Relaxed structures from a DFT study of Os-Al divacancy in Os2Al3 (I4/mmm)

They can include metastable forms and reference structures, such as a clean host or a free molecule. Learned potentials proposed many of the starting structures, and made any amorphous part.

A periodic cell (Al74Os49), relaxed in r2SCAN:
123
Lattice="7.7646 -7.7646 7.086 7.7646 7.7646 7.086 -7.7646 7.7646 7.086" pbc="T T T"
Os 1.546 1.558 1.522
Al 4.658 -4.659 4.297
Al 4.658 -1.549 4.308
Al 4.657 1.549 4.314
Al -1.608 1.607 4.312
Al 1.544 1.553 4.307
Al -4.606 4.605 4.311
Al -1.608 4.604 4.312
Al 1.544 4.658 4.307
Al 4.657 4.662 4.314
Os 3.094 -3.095 5.55
Os 3.099 0 5.571
Os -0.038 3.106 5.568
Os 3.102 3.105 5.57
Al 7.737 -1.579 7.099
Al 4.658 -1.539 7.076
Al -1.521 1.52 7.104
Al 1.546 1.537 7.086
Al 4.657 1.543 7.086
Al -4.692 4.692 7.104
Al -1.521 4.691 7.104
Al 1.546 4.674 7.086
Al 4.657 4.668 7.086
Al -4.675 7.758 7.086
Al -1.539 7.759 7.086
Al 4.658 7.75 7.076
Os 3.176 -3.175 8.604
Os 6.139 -3.178 8.604
Os 9.31 -3.112 8.608
Os 3.11 -0.007 8.608
Os 6.205 -0.006 8.608
Os 9.293 -0.023 8.61
Os -3.107 3.106 8.624
Os -0.013 3.105 8.583
Os 3.106 3.105 8.595
Os 6.208 3.106 8.595
Os 9.329 3.106 8.583
Os -3.106 6.199 8.583
Os 0.022 6.234 8.61
Os 3.11 6.218 8.608
Os 6.205 6.217 8.608
Os 9.293 6.234 8.61
Os -3.107 9.319 8.595
Os 0.005 9.323 8.608
Os 3.177 9.387 8.604
Os 6.138 9.389 8.604
Al 7.741 -4.659 9.865
Al 4.658 -1.575 9.865
Al 7.717 -1.599 9.856
Al -1.532 1.53 9.87
Al 1.551 1.554 9.858
Al 4.657 1.552 9.864
Al 7.764 1.555 9.858
Al -4.682 4.681 9.87
Al -1.531 4.681 9.87
Al 1.551 4.656 9.859
Al 4.657 4.658 9.864
Al 7.764 4.656 9.858
Al -4.658 7.763 9.858
Al -1.556 7.764 9.859
Al 1.598 7.811 9.857
Al 4.658 7.786 9.866
Al 7.717 7.811 9.856
Al 3.106 -0.008 11.394
Al 6.21 -0.008 11.394
Al 9.289 -0.027 11.391
Al 12.422 -0.005 11.394
Al 0.004 3.105 11.394
Al 3.101 3.105 11.401
Al 6.214 3.105 11.401
Al 9.312 3.106 11.394
Al 0.026 6.239 11.391
Al 3.105 6.219 11.393
Al 6.21 6.219 11.393
Al 9.289 6.239 11.391
Al 0.007 9.319 11.393
Al 3.159 9.371 11.397
Al 0.007 12.422 11.393
Os 10.859 1.542 12.637
Os -1.543 4.669 12.637
Os 4.658 -1.59 12.654
Os 7.748 -1.569 12.651
Os 10.863 -1.554 12.658
Os 1.553 1.546 12.658
Os 4.658 1.55 12.656
Os 7.763 1.547 12.658
Os 1.553 4.664 12.658
Os 4.657 4.661 12.656
Os 7.763 4.664 12.658
Os -1.548 7.765 12.657
Os 1.568 7.781 12.65
Os 4.658 7.801 12.654
Os 7.747 7.78 12.65
Os -1.551 10.87 12.656
Os 1.589 10.871 12.654
Al 12.421 3.106 14.134
Al 9.343 0.027 14.185
Al 15.501 0.025 14.185
Al 0.013 3.105 14.163
Al 3.095 3.105 14.172
Al 6.219 3.106 14.172
Al 9.304 3.106 14.163
Al 3.089 6.218 14.172
Al 6.226 6.217 14.172
Al 9.342 6.185 14.185
Al 0.005 9.302 14.171
Al 3.072 9.284 14.19
Al 0.004 12.438 14.172
Os 4.657 4.657 15.681
Os 7.769 4.653 15.694
Os 7.786 7.741 15.696
Os 4.658 7.776 15.669
Al 3.104 3.105 16.95
Al 6.21 3.106 16.95
Al 3.107 6.212 16.944
Al 6.208 6.212 16.945
Al 9.362 6.166 16.943
Al 9.34 3.106 16.95
Al 3.082 9.295 16.956
Al 7.79 7.737 18.477
Os 6.216 6.21 19.744
Os 9.332 6.195 19.736
Os 6.221 9.307 19.723

A periodic cell (Al74Os49), relaxed in r2SCAN:
123
Lattice="7.7646 -7.7646 7.086 7.7646 7.7646 7.086 -7.7646 7.7646 7.086" pbc="T T T"
Os 1.597 -1.597 1.544
Os -1.528 1.528 1.53
Os 1.549 1.54 1.522
Al 0.048 -0.048 2.8
Al -1.54 1.54 4.285
Al 1.568 1.549 4.304
Al 4.657 1.547 4.32
Al -4.67 4.67 4.285
Al -1.55 4.66 4.289
Al 1.573 4.672 4.303
Al 4.662 4.663 4.32
Os 4.66 -4.661 4.393
Al 1.604 -1.604 4.363
Al 4.609 -1.602 4.353
Os -3.105 3.106 5.516
Os 0.012 3.105 5.541
Os 0.013 -0.013 5.553
Os 3.114 -0.026 5.586
Os 3.109 3.111 5.577
Al -1.536 1.536 7.02
Al -4.674 4.674 7.02
Al -1.527 4.684 7.037
Al 4.659 -4.659 7.145
Al 1.501 -1.501 7.118
Al 4.683 -1.506 7.124
Al 1.543 1.542 7.087
Al 4.67 1.549 7.097
Al 1.546 4.671 7.079
Al 4.65 4.661 7.097
Al -7.712 7.712 7.118
Al 1.531 7.741 7.096
Al 4.636 7.716 7.125
Al -4.668 7.753 7.087
Al -1.539 7.756 7.079
Os -3.105 3.105 8.41
Os 3.082 -3.082 8.616
Os 6.205 -3.114 8.562
Os 9.333 -3.094 8.611
Os -0.043 0.043 8.63
Os 3.094 -0.005 8.608
Os 6.225 0.014 8.611
Os 9.331 0.012 8.617
Os -0.01 3.101 8.564
Os 3.095 3.104 8.601
Os 6.224 3.106 8.601
Os 9.329 3.109 8.564
Os -3.109 6.2 8.564
Os -0.012 6.198 8.617
Os 3.094 6.196 8.611
Os 6.224 6.215 8.608
Os -3.106 9.305 8.601
Os -0.013 9.304 8.611
Os 3.114 9.325 8.563
Al -1.659 1.659 9.757
Al -4.551 4.551 9.757
Al -1.591 4.62 9.81
Al 4.659 -4.659 9.863
Al 7.783 -4.641 9.867
Al 7.763 -1.556 9.86
Al 1.506 -1.506 9.886
Al 4.678 -1.535 9.867
Al 1.535 1.561 9.874
Al 4.658 1.56 9.861
Al 7.792 1.578 9.869
Al 1.527 4.632 9.869
Al 4.661 4.65 9.861
Al 7.784 4.649 9.874
Al -4.649 7.745 9.874
Al -1.578 7.737 9.869
Al 4.641 7.746 9.867
Al 1.556 7.766 9.86
Al -0.05 0.05 11.449
Al 3.103 0.014 11.39
Al 6.227 0.018 11.389
Al 9.322 0.003 11.381
Al 12.475 0.05 11.44
Al -0.048 3.054 11.439
Al 3.102 3.102 11.406
Al 6.217 3.107 11.406
Al 9.368 3.156 11.439
Al -0.003 6.207 11.381
Al 3.093 6.192 11.389
Al 6.216 6.196 11.39
Al -0.018 9.303 11.389
Al 3.104 9.315 11.375
Al -0.014 12.426 11.39
Os 7.768 -1.551 12.638
Os 1.541 -1.541 12.639
Os 4.659 -1.542 12.627
Os 10.917 1.598 12.649
Os -1.599 4.611 12.647
Os 1.551 7.761 12.638
Os 4.66 7.752 12.627
Os 1.542 10.87 12.628
Os 10.875 -1.522 12.656
Os 1.529 1.56 12.672
Os 4.666 1.555 12.664
Os 7.797 1.556 12.656
Os 1.523 4.654 12.656
Os 4.653 4.655 12.663
Os 7.79 4.65 12.672
Os -1.556 7.733 12.656
Os -1.555 10.863 12.663
Al 3.081 9.291 14.123
Al 0.048 3.129 14.21
Al 3.103 3.115 14.183
Al 6.216 3.095 14.183
Al 9.271 3.082 14.21
Al 0.024 6.233 14.182
Al 3.093 6.219 14.165
Al 6.222 6.222 14.172
Al 0.009 9.303 14.165
Al 0.011 12.432 14.173
Os 4.663 7.775 15.649
Os 4.66 4.669 15.687
Os 7.769 4.67 15.694
Al 3.114 3.104 16.947
Al 6.205 3.106 16.947
Al 3.145 9.355 16.896
Al 9.3 3.087 16.953
Al 3.133 6.238 16.956
Al 6.203 6.23 16.96
Os 6.205 6.236 19.759

A periodic cell (Al74Os49), relaxed in r2SCAN:
123
Lattice="7.7646 -7.7646 7.086 7.7646 7.7646 7.086 -7.7646 7.7646 7.086" pbc="T T T"
Os 1.539 -1.541 1.531
Os 1.527 1.56 1.498
Al -0.051 0.05 2.722
Al 4.658 -4.659 4.308
Al 4.677 -1.535 4.303
Al 1.533 1.562 4.297
Al 4.657 1.56 4.309
Al 1.525 4.633 4.301
Al 4.659 4.651 4.31
Al -1.66 1.659 4.413
Al -4.552 4.552 4.413
Al -1.591 4.621 4.36
Os -0.044 0.043 5.54
Os 3.081 -3.082 5.555
Os 3.093 -0.005 5.562
Os -0.012 3.102 5.606
Os 3.094 3.104 5.569
Os -3.106 3.106 5.76
Al 4.658 -4.658 7.026
Al 4.682 -1.506 7.046
Al 4.634 7.717 7.046
Al 1.5 -1.501 7.053
Al 1.541 1.543 7.084
Al 4.668 1.549 7.073
Al 7.772 1.539 7.091
Al -1.528 4.684 7.133
Al 1.544 4.672 7.092
Al 4.648 4.661 7.073
Al -7.713 7.712 7.053
Al 1.53 7.742 7.074
Al -4.669 7.753 7.084
Al -1.54 7.756 7.092
Al -1.538 1.536 7.15
Al -4.675 4.674 7.15
Os 6.165 -3.152 8.608
Os 9.286 -3.11 8.6
Os 0.012 -0.013 8.617
Os 3.112 -0.025 8.584
Os 6.207 -0.031 8.6
Os 9.314 -0.003 8.618
Os 0.011 3.105 8.629
Os 3.108 3.112 8.593
Os 6.208 3.099 8.593
Os 9.305 3.106 8.629
Os -3.107 6.223 8.629
Os 0.002 6.214 8.618
Os 3.109 6.242 8.6
Os 6.203 6.236 8.584
Os -3.1 9.32 8.593
Os 0.03 9.321 8.6
Os 3.151 9.364 8.609
Os -3.106 3.106 8.654
Os 4.658 -4.658 9.778
Al 7.714 -4.71 9.817
Al 4.607 -1.602 9.817
Al 4.709 7.813 9.817
Al 7.76 -1.557 9.875
Al -1.542 1.54 9.886
Al 1.567 1.549 9.866
Al 4.655 1.548 9.851
Al 7.745 1.539 9.867
Al -4.671 4.671 9.885
Al -1.551 4.661 9.881
Al 1.571 4.672 9.867
Al 4.66 4.663 9.851
Al 7.749 4.661 9.866
Al -4.663 7.778 9.866
Al -1.54 7.783 9.867
Al 1.556 7.768 9.875
Al 0.047 -0.048 11.371
Al 3.114 -0.019 11.383
Al 6.185 -0.027 11.387
Al 9.319 0.002 11.397
Al 12.404 -0.018 11.389
Al 0.017 3.124 11.389
Al 3.113 3.104 11.395
Al 6.203 3.106 11.395
Al 9.299 3.087 11.389
Al -0.003 6.209 11.397
Al 3.131 6.238 11.387
Al 6.202 6.23 11.383
Al 9.269 6.258 11.371
Al 0.026 9.343 11.387
Al 3.143 9.355 11.446
Al 0.018 12.414 11.383
Os 1.596 -1.597 12.626
Os 7.752 -1.565 12.639
Os 10.857 -1.568 12.646
Os -1.53 1.528 12.641
Os 1.548 1.54 12.648
Os 7.75 1.54 12.646
Os 1.567 4.671 12.646
Os 7.768 4.67 12.648
Os -1.541 7.779 12.646
Os 1.565 7.777 12.639
Os 4.654 -1.564 12.693
Os 4.657 1.541 12.655
Os 10.878 1.561 12.694
Os -1.561 4.651 12.693
Os 4.659 4.67 12.655
Os 4.662 7.775 12.693
Os -1.543 10.871 12.655
Os 1.563 10.874 12.692
Al 0.047 3.129 14.132
Al 9.269 3.082 14.133
Al 3.102 3.115 14.159
Al 6.214 3.095 14.159
Al 0.022 6.234 14.16
Al 3.092 6.219 14.178
Al 6.221 6.222 14.17
Al 3.08 9.292 14.219
Al 0.01 12.432 14.17
Os 4.652 4.655 15.679
Os 7.788 4.651 15.67
Os 4.658 7.753 15.715
Al 3.1 3.103 16.936
Al 6.215 3.108 16.937
Al 9.366 3.156 16.904
Al 9.367 6.161 16.894
Al 3.091 6.193 16.953
Al 6.214 6.197 16.953
Al 3.104 9.315 16.967
Os 6.223 6.216 19.735

A periodic cell (Al74Os49), relaxed in r2SCAN:
123
Lattice="7.7646 -7.7646 7.086 7.7646 7.7646 7.086 -7.7646 7.7646 7.086" pbc="T T T"
Os 1.54 -1.538 1.532
Os 1.474 1.597 1.494
Al -0.053 0.056 2.72
Al 4.621 -1.526 4.296
Al 1.442 1.633 4.274
Al 4.651 1.567 4.31
Al -4.549 4.569 4.325
Al 1.442 4.578 4.274
Al 4.651 4.644 4.31
Al -1.576 1.687 4.469
Al -1.576 4.524 4.469
Os 3.068 0.033 5.536
Os 3.099 -3.091 5.589
Os -0.02 0.04 5.568
Os 3.062 3.106 5.556
Os -3.098 6.174 5.634
Os 0.015 3.106 5.794
Al 4.704 -4.659 7.035
Al 4.61 -1.509 7.027
Al 1.528 -1.529 7.069
Al 1.591 1.504 7.128
Al 4.628 1.548 7.071
Al 1.591 4.707 7.128
Al 4.628 4.664 7.071
Al -7.701 7.717 7.051
Al 1.528 7.741 7.069
Al -4.675 7.757 7.087
Al -1.548 7.75 7.089
Al -1.547 4.703 7.187
Os 9.239 -3.15 8.58
Os 3.144 -0.073 8.619
Os 6.202 -0.04 8.575
Os 9.304 -0.016 8.618
Os 3.123 3.106 8.606
Os 6.214 3.106 8.578
Os 9.298 3.106 8.624
Os -3.118 6.231 8.646
Os 0.012 6.229 8.638
Os 3.144 6.285 8.619
Os 6.202 6.252 8.575
Os -3.116 9.322 8.589
Os -0.007 9.317 8.589
Os -3.097 3.106 8.676
Os 0.017 3.106 8.681
Al 7.382 -4.659 9.536
Al 4.808 -1.768 9.749
Al 4.808 7.979 9.75
Os 4.812 -4.659 9.844
Al 7.711 -1.609 9.806
Al 4.679 1.54 9.847
Al 4.679 4.672 9.847
Al 1.6 1.519 9.88
Al 7.74 1.537 9.865
Al -1.551 4.678 9.908
Al 1.6 4.692 9.88
Al 7.74 4.675 9.865
Al -4.703 7.815 9.869
Al -1.561 7.778 9.871
Al 1.584 7.822 9.865
Al 3.18 -0.079 11.354
Al 6.19 -0.059 11.382
Al 9.287 -0.028 11.376
Al 12.386 -0.027 11.382
Al 0.051 3.106 11.351
Al 3.135 3.106 11.376
Al 6.202 3.106 11.394
Al 9.309 3.106 11.394
Al 12.401 3.106 11.402
Al 9.288 6.239 11.376
Al 0.04 6.256 11.375
Al 3.18 6.29 11.354
Al 6.19 6.27 11.382
Al -0.012 9.317 11.406
Al 3.215 9.406 11.412
Al -0.012 12.424 11.406
Os 1.599 -1.59 12.622
Os 10.832 -1.586 12.622
Os 1.589 1.518 12.614
Os 4.665 1.529 12.644
Os 7.751 1.534 12.637
Os 1.589 4.694 12.614
Os 4.665 4.682 12.644
Os 7.751 4.677 12.637
Os 1.598 7.801 12.622
Os 7.744 -1.594 12.654
Os -1.526 1.538 12.658
Os 10.864 1.538 12.675
Os -1.526 4.673 12.658
Os -1.554 7.75 12.657
Os 4.667 7.801 12.72
Os -1.559 10.87 12.668
Os 1.565 10.87 12.651
Os 4.644 10.87 12.898
Al 0.128 3.106 14.001
Al 12.375 -0.044 14.113
Al 3.112 3.106 14.142
Al 9.261 3.106 14.133
Al 0.063 6.259 14.137
Al 6.206 3.106 14.153
Al 3.09 6.219 14.173
Al 6.216 6.226 14.175
Al 0.023 9.303 14.167
Al 3.069 9.3 14.229
Al 0.023 12.438 14.167
Al 3.069 12.441 14.229
Al 6.218 9.273 14.273
Os 10.871 1.638 15.64
Os 10.872 4.573 15.64
Os 4.648 4.654 15.675
Os 7.758 4.659 15.675
Os 4.646 7.745 15.732
Os 7.777 7.747 15.724
Al 3.086 3.106 16.929
Al 6.205 3.106 16.934
Al 9.271 3.106 16.964
Al 3.062 6.16 16.955
Al 6.204 6.198 16.957
Al 9.349 6.154 16.951
Al 3.09 9.314 16.977
Al 6.214 9.298 16.994
Al 3.09 12.427 16.977
Al 7.805 7.72 18.461
Os 6.21 6.226 19.743

A periodic cell (Al74Os49), relaxed in r2SCAN:
123
Lattice="7.7646 -7.7646 7.086 7.7646 7.7646 7.086 -7.7646 7.7646 7.086" pbc="T T T"
Os 1.536 -1.536 1.534
Os 1.531 1.559 1.495
Al -0.06 0.059 2.73
Al 4.646 -4.647 4.299
Al 1.519 -1.52 4.292
Al 4.657 -1.542 4.308
Al 1.512 1.57 4.297
Al 4.66 1.554 4.317
Al -1.657 4.544 4.258
Al -4.554 4.554 4.281
Al 1.529 4.63 4.294
Al 4.662 4.654 4.314
Al -1.639 1.639 4.459
Os 3.085 -3.086 5.556
Os -0.022 0.022 5.569
Os 3.082 0.011 5.559
Os -0.036 3.116 5.593
Os 3.091 3.1 5.563
Os -3.118 3.117 5.841
Al 4.675 -4.676 7.04
Al -7.71 7.709 7.049
Al 1.576 -1.576 7.098
Al 7.765 -1.57 7.088
Al 4.626 -1.517 7.054
Al 4.651 1.546 7.081
Al 1.54 1.555 7.088
Al -4.714 4.713 7.126
Al -1.507 4.721 7.121
Al 1.545 4.665 7.089
Al 4.64 4.657 7.076
Al -4.659 7.736 7.077
Al -1.549 7.739 7.079
Al 1.569 7.763 7.088
Al -1.504 1.503 7.159
Os 3.214 -3.215 8.598
Os 6.134 -3.122 8.581
Os 9.307 -3.119 8.601
Os 0.025 -0.026 8.627
Os 3.106 -0.005 8.603
Os 6.215 -0.01 8.596
Os 9.297 -0.018 8.62
Os -3.104 3.103 8.646
Os 0.007 3.109 8.627
Os 3.111 3.101 8.599
Os 6.21 3.102 8.591
Os 9.305 3.108 8.62
Os -3.108 6.223 8.62
Os 0.018 6.232 8.62
Os 3.118 6.221 8.601
Os 6.204 6.233 8.581
Os -3.102 9.318 8.591
Os 0.01 9.313 8.596
Os 3.121 9.394 8.581
Al 7.707 -4.677 9.782
Al 4.676 7.821 9.782
Al 1.623 -1.624 9.857
Al 7.724 -1.6 9.87
Al 4.65 -1.55 9.862
Al -1.541 1.54 9.89
Al 4.664 1.547 9.857
Al 7.754 1.548 9.865
Al 1.561 1.553 9.867
Al -4.67 4.669 9.884
Al -1.549 4.671 9.884
Al 1.572 4.67 9.867
Al 4.665 4.66 9.857
Al 7.746 4.669 9.867
Al -4.67 7.783 9.867
Al -1.549 7.774 9.865
Al 1.599 7.805 9.87
Al 3.219 9.421 11.344
Al 0.042 -0.043 11.376
Al 3.108 -0.003 11.398
Al 6.208 -0.013 11.399
Al 9.298 -0.019 11.391
Al 12.407 -0.022 11.389
Al 0.021 3.121 11.389
Al 3.11 3.102 11.4
Al 6.21 3.104 11.404
Al 9.306 3.107 11.393
Al 0.018 6.231 11.391
Al 3.133 6.235 11.38
Al 6.194 6.252 11.383
Al 0.012 9.321 11.399
Al 0.002 12.421 11.398
Os 1.587 -1.588 12.627
Os 4.659 -1.594 12.642
Os 7.743 -1.585 12.625
Os 10.851 -1.57 12.646
Os -1.537 1.537 12.646
Os 1.57 4.677 12.646
Os 4.664 4.673 12.649
Os 7.752 4.682 12.645
Os 1.585 7.786 12.625
Os 1.593 10.869 12.642
Os 1.543 1.548 12.671
Os 4.662 1.545 12.663
Os 7.76 1.544 12.661
Os 10.87 1.547 12.654
Os -1.548 4.658 12.654
Os -1.545 7.769 12.661
Os 4.648 7.799 12.679
Os -1.545 10.867 12.663
Al 12.374 -0.02 14.141
Al 9.282 3.138 14.141
Al 0.02 3.154 14.141
Al 3.107 3.124 14.162
Al 6.218 3.113 14.167
Al 3.099 6.219 14.175
Al 6.208 6.224 14.174
Al 0.025 9.313 14.166
Al 3.043 9.271 14.207
Al 0.028 12.423 14.163
Os 4.663 4.653 15.685
Os 7.77 4.658 15.689
Os 4.655 7.757 15.713
Al 3.104 3.098 16.943
Al 6.217 3.1 16.943
Al 9.314 3.114 16.948
Al 3.094 6.192 16.953
Al 6.211 6.203 16.953
Al 3.093 9.312 16.97
Os 6.216 6.221 19.757

A periodic cell (Al74Os49), relaxed in r2SCAN:
123
Lattice="7.7646 -7.7646 7.086 7.7646 7.7646 7.086 -7.7646 7.7646 7.086" pbc="T T T"
Os 1.581 -1.581 1.55
Os 1.566 1.541 1.518
Os -1.551 1.551 1.536
Al 0.013 -0.013 2.789
Al 1.603 -1.603 4.304
Al 4.675 -1.566 4.333
Al -1.565 1.565 4.257
Al 1.556 1.56 4.292
Al 4.667 1.555 4.317
Al -1.58 4.641 4.303
Al -4.66 4.661 4.277
Al 1.57 4.671 4.292
Al 4.666 4.659 4.316
Al 4.848 -4.848 4.755
Os 0.009 -0.008 5.532
Os -0.004 3.11 5.53
Os 3.16 -3.159 5.574
Os 3.102 0.006 5.558
Os -3.107 3.108 5.551
Os 3.108 3.108 5.571
Os 6.215 -3.052 5.825
Al -1.522 1.522 7.018
Al 1.532 -1.532 7.078
Al 4.555 -1.462 7.102
Al 1.543 1.549 7.075
Al 4.65 1.55 7.088
Al -4.698 4.698 7.06
Al -1.527 4.695 7.054
Al 1.544 4.665 7.075
Al 4.64 4.655 7.095
Al 1.44 7.637 7.103
Al 4.703 7.65 7.128
Al -7.712 7.712 7.121
Al -4.657 7.731 7.092
Al -1.552 7.739 7.087
Os 6.226 -3.122 8.399
Os -3.115 3.115 8.419
Os -0.017 3.111 8.549
Os 3.067 -3.066 8.598
Os 9.342 -3.084 8.622
Os -0.024 0.024 8.605
Os 3.083 0.022 8.62
Os 6.218 0.006 8.602
Os 9.35 0.023 8.641
Os 3.089 3.103 8.605
Os 6.22 3.101 8.594
Os 9.351 3.099 8.618
Os -3.099 6.179 8.618
Os -0.022 6.179 8.641
Os 3.084 6.188 8.622
Os 6.224 6.199 8.604
Os -3.1 9.309 8.593
Os -0.006 9.311 8.602
Al 4.629 -4.629 9.73
Al -1.619 1.619 9.739
Al 4.672 -1.563 9.834
Al -1.608 4.565 9.843
Al 7.78 -4.633 9.85
Al 7.749 -1.564 9.852
Al 1.524 -1.524 9.881
Al 1.504 1.578 9.883
Al 4.658 1.561 9.854
Al 7.773 1.56 9.868
Al -4.573 4.573 9.908
Al 1.511 4.613 9.891
Al 4.659 4.644 9.86
Al 7.777 4.643 9.873
Al 4.633 7.749 9.851
Al -4.642 7.752 9.873
Al -1.56 7.756 9.868
Al 1.564 7.781 9.852
Al 3.107 0.004 11.38
Al 6.205 0.002 11.382
Al 9.343 0.026 11.396
Al 3.106 3.099 11.402
Al 6.209 3.098 11.403
Al 9.331 3.09 11.419
Al -0.025 6.187 11.396
Al 3.094 6.194 11.378
Al 6.204 6.209 11.378
Al -0.002 9.324 11.382
Al 3.124 9.345 11.389
Al -0.004 12.422 11.38
Al -0.079 0.079 11.451
Al 12.464 0.107 11.518
Al -0.107 3.065 11.518
Os 4.657 -1.553 12.64
Os 7.752 -1.562 12.62
Os 1.538 -1.538 12.633
Os 10.877 -1.537 12.648
Os 1.537 4.653 12.648
Os 7.758 4.663 12.644
Os 1.563 7.777 12.62
Os 4.655 7.769 12.617
Os 1.554 10.872 12.64
Os 4.661 1.548 12.665
Os 7.769 1.545 12.653
Os 1.546 1.553 12.671
Os 4.656 4.656 12.657
Os -1.545 7.761 12.653
Os -1.548 10.869 12.665
Os 10.817 1.55 12.911
Al 3.07 9.292 14.14
Al 0.115 3.062 14.214
Al 3.109 3.125 14.181
Al 6.215 3.115 14.174
Al 9.227 3.21 14.188
Al 3.1 6.221 14.161
Al 6.216 6.222 14.161
Al 0.128 6.325 14.189
Al 0.025 9.317 14.173
Al 0.033 12.422 14.178
Os 10.887 1.539 15.485
Os 4.654 7.782 15.635
Os 4.661 4.676 15.691
Os 7.742 4.682 15.707
Al 3.121 3.106 16.946
Al 6.204 3.106 16.94
Al 9.328 3.093 16.92
Al 3.2 9.373 16.929
Al 3.152 6.253 16.977
Al 6.187 6.26 16.969
Os 6.212 6.219 19.757

A periodic cell (Al74Os49), relaxed in r2SCAN:
123
Lattice="7.7646 -7.7646 7.086 7.7646 7.7646 7.086 -7.7646 7.7646 7.086" pbc="T T T"
Os 1.524 1.55 1.487
Al -0.069 0.068 2.734
Al 4.661 -1.553 4.301
Al 1.509 -1.511 4.289
Al 1.517 1.564 4.307
Al 4.66 1.556 4.308
Al 1.494 4.591 4.289
Al 4.661 4.637 4.304
Al -1.633 4.514 4.411
Os 3.095 0.002 5.549
Os 3.096 3.096 5.566
Os 0.016 3.1 5.711
Al 4.65 -4.651 6.99
Al -7.701 7.7 7.04
Al 4.641 -1.529 7.059
Al 1.576 1.504 7.111
Al 4.651 1.534 7.081
Al -1.528 4.702 7.139
Al 1.58 4.702 7.115
Al 4.637 4.664 7.079
Al -4.675 7.741 7.081
Al -1.525 7.744 7.088
Al 1.521 7.725 7.056
Al -1.495 1.494 7.203
Os 6.163 -3.111 8.557
Os 9.239 -3.145 8.622
Os 0.037 -0.039 8.647
Os 3.116 -0.022 8.609
Os 6.213 -0.023 8.595
Os 9.302 -0.028 8.628
Os 0.003 3.108 8.634
Os 3.112 3.11 8.595
Os 6.22 3.096 8.584
Os 9.327 3.101 8.599
Os -3.103 6.201 8.599
Os 0.027 6.225 8.628
Os 6.213 6.239 8.572
Os 9.303 6.225 8.613
Os 3.144 6.289 8.622
Os -3.098 9.307 8.584
Os 0.022 9.315 8.596
Os 3.109 9.364 8.557
Al 7.607 -4.81 9.781
Al 4.668 1.548 9.849
Al 4.676 4.664 9.848
Al 4.809 7.921 9.78
Os 4.906 10.622 9.77
Al 4.655 -1.568 9.884
Al 7.716 -1.589 9.889
Al 1.568 1.55 9.876
Al 7.76 1.545 9.864
Al -1.529 4.681 9.886
Al 1.593 4.686 9.874
Al 7.754 4.662 9.861
Al -4.663 7.773 9.861
Al -1.546 7.767 9.863
Al 1.587 7.811 9.889
Al 0.064 -0.066 11.38
Al 3.12 -0.001 11.396
Al 6.205 -0.008 11.405
Al 9.297 -0.027 11.39
Al 12.401 -0.032 11.376
Al 0.03 3.127 11.376
Al 3.126 3.102 11.39
Al 6.207 3.103 11.394
Al 9.316 3.102 11.387
Al 12.411 3.117 11.377
Al 0.026 6.231 11.39
Al 6.199 6.246 11.393
Al 3.172 6.269 11.375
Al 0.007 9.322 11.405
Al 3.339 12.188 11.425
Al -0.001 12.408 11.395
Al 3.249 9.396 11.498
Al 6.051 9.476 11.672
Os 7.741 -1.6 12.639
Os 10.852 -1.589 12.632
Os -1.532 1.531 12.628
Os 7.763 1.548 12.648
Os 1.587 4.675 12.632
Os 7.761 4.668 12.635
Os 10.85 4.678 12.636
Os -1.549 7.765 12.648
Os 1.598 7.786 12.639
Os 4.658 -1.581 12.666
Os 1.555 1.546 12.653
Os 10.874 1.54 12.659
Os 4.665 1.552 12.67
Os -1.541 4.654 12.659
Os 4.667 4.668 12.652
Os 7.728 7.799 12.652
Os -1.553 10.863 12.67
Os 1.58 10.869 12.666
Os 4.663 7.747 12.798
Al 12.389 -0.052 14.106
Al 0.05 3.138 14.107
Al 9.292 3.122 14.145
Al 0.038 6.242 14.142
Al 3.099 3.126 14.165
Al 6.229 3.113 14.167
Al 3.061 6.183 14.201
Al 6.26 6.187 14.197
Al 9.312 6.216 14.165
Al 0.019 9.288 14.174
Al 3.06 9.291 14.226
Al 0.022 12.438 14.168
Al 3.097 12.43 14.197
Os 10.929 4.599 15.643
Os 7.785 4.647 15.696
Os 4.653 4.651 15.681
Os 4.656 7.76 15.72
Os 4.668 10.859 15.742
Al 3.099 3.087 16.934
Al 6.215 3.095 16.935
Al 9.332 3.108 16.97
Al 9.41 6.118 16.973
Al 3.078 6.17 16.96
Al 6.213 6.195 16.962
Al 3.081 9.292 16.972
Al 6.248 9.28 16.992
Al 3.08 12.448 16.961
Os 9.383 6.144 19.706
Os 6.217 6.208 19.739
